Relaxed surfaces of ZrTiN2 (P4/mmm)

Miller indices refer to the conventional cell with roughly a = 3.1 Å, c = 4.4 Å. A slab's termination, or an adsorbate's site, needn't be the most stable one. Unless it was free, the lattice is the bulk crystal's, which may come from another functional.

A (110) slab with O added as an adsorbate (N16OTi8Zr8), relaxed in RPBE with the first 16 atoms held:
33
Lattice="4.4662 4.478 0 -4.4662 4.478 0 0 0 21.717" pbc="T T F"
N 0 2.239 6.178
N 0 6.717 6.178
Zr 0 0 6.313
N -2.233 4.478 6.302
Zr 0 4.478 6.313
N 2.233 4.478 6.302
Ti -2.233 2.239 6.488
Ti 2.233 2.239 6.488
N 0 0 8.424
N 0 4.478 8.424
N -2.233 2.239 8.492
Zr 0 2.239 8.516
N 2.233 2.239 8.492
Zr 0 6.717 8.516
Ti -2.233 4.478 8.585
Ti 2.233 4.478 8.585
Ti -2.233 2.319 10.649
Ti -2.233 6.637 10.649
Zr -4.437 4.478 10.697
N -2.233 4.478 10.729
Zr -0.029 4.478 10.697
N 0 2.239 10.82
N 2.233 4.478 10.767
N 0 6.717 10.82
Ti 2.233 4.478 12.725
Zr 0 2.239 12.94
N 2.233 2.277 12.884
Zr 0 6.717 12.94
N 2.233 6.679 12.884
N 0.058 4.478 12.986
N 4.408 4.478 12.986
Ti -2.233 4.478 13.34
O -2.233 4.478 14.993

A (110) slab with O added as an adsorbate (N16OTi8Zr8), relaxed in RPBE with the first 16 atoms held:
33
Lattice="4.4662 4.478 0 -4.4662 4.478 0 0 0 21.717" pbc="T T F"
N 0 2.239 6.178
N 0 6.717 6.178
Zr 0 0 6.313
N -2.233 4.478 6.302
Zr 0 4.478 6.313
N 2.233 4.478 6.302
Ti -2.233 2.239 6.488
Ti 2.233 2.239 6.488
N 0 0 8.424
N 0 4.478 8.424
N -2.233 2.239 8.492
Zr 0 2.239 8.516
N 2.233 2.239 8.492
Zr 0 6.717 8.516
Ti -2.233 4.478 8.585
Ti 2.233 4.478 8.585
Zr 0 0.042 10.714
Ti -2.147 2.239 10.691
Ti 2.147 2.239 10.691
Zr 0 4.436 10.714
N -2.233 4.478 10.744
N 2.233 4.478 10.744
N 0 2.239 10.766
N 0 6.717 10.833
Ti -2.234 4.48 12.742
Ti 2.234 4.48 12.742
N -2.225 6.717 12.869
Zr 0 6.717 12.94
N 2.225 6.717 12.869
N 0 4.509 12.963
N 0 8.929 12.965
Zr 0 2.241 13.554
O 0 2.243 15.334
